Relaxed structures from a DFT study of the reaction P (adatom) + As (top layer) → P (top layer) + As (adatom) (an adatom's exchange into the top layer) on clean GaAs(110)

They can include metastable forms and reference structures, such as a clean host or a free molecule. Learned potentials proposed many of the starting structures, and made any amorphous part.

A slab (As30Ga30H12P, net moment 1 μB), relaxed in r2SCAN+rVV10 with the first 24 atoms held:
73
Lattice="11.9806 0 0 0 11.2954 0 0 0 22.5" pbc="T T F"
H 0 0.529 6.033
H 3.994 0.529 6.033
H 7.987 0.529 6.033
H 1.997 3.73 6
H 5.99 3.73 6
H 9.984 3.73 6
H 0 6.176 6.033
H 3.994 6.176 6.033
H 7.987 6.176 6.033
H 1.997 9.378 6
H 5.99 9.378 6
H 9.984 9.378 6
As 0 1.412 7.282
As 3.994 1.412 7.282
As 7.987 1.412 7.282
Ga 1.997 2.824 7.282
Ga 5.99 2.824 7.282
Ga 9.984 2.824 7.282
As 0 7.06 7.282
As 3.994 7.06 7.282
As 7.987 7.06 7.282
Ga 1.997 8.472 7.282
Ga 5.99 8.472 7.282
Ga 9.984 8.472 7.282
Ga 0 5.567 9.239
Ga 4.003 5.577 9.249
Ga 7.977 5.577 9.249
Ga 0 11.208 9.213
Ga 4.004 11.222 9.248
Ga 7.977 11.222 9.248
As 2.007 4.174 9.289
As 5.99 4.161 9.297
As 9.974 4.174 9.288
As 2.004 9.803 9.287
As 5.99 9.786 9.313
As 9.977 9.803 9.287
As 0 1.399 11.166
Ga 2.016 8.332 11.222
Ga 9.965 8.332 11.221
As 4.011 1.347 11.267
As 7.97 1.347 11.267
Ga 2.023 2.776 11.271
Ga 5.99 2.804 11.315
Ga 9.958 2.776 11.271
As 0 6.934 11.271
As 3.994 6.909 11.311
As 7.987 6.909 11.31
Ga 5.99 8.344 11.286
Ga 0 11.174 13.043
As 2.003 9.799 13.139
As 9.978 9.799 13.138
As 1.974 4.129 13.343
As 10.007 4.129 13.342
As 5.99 9.802 13.254
Ga 3.992 11.209 13.274
Ga 7.989 11.209 13.274
As 5.991 4.234 13.358
Ga 0 5.622 13.379
Ga 3.948 5.653 13.488
Ga 8.033 5.654 13.488
Ga 2.053 2.2 14.829
Ga 9.927 2.201 14.829
Ga 5.99 2.323 14.834
Ga 5.991 8.033 14.919
Ga 1.846 8.339 15.072
Ga 10.136 8.343 15.074
P -0.001 0.988 15.179
As 4.03 1.033 15.5
As 7.95 1.033 15.499
As 0 6.81 15.51
As 3.901 6.995 15.571
As 8.081 6.996 15.571
As -0.001 10.114 16.229
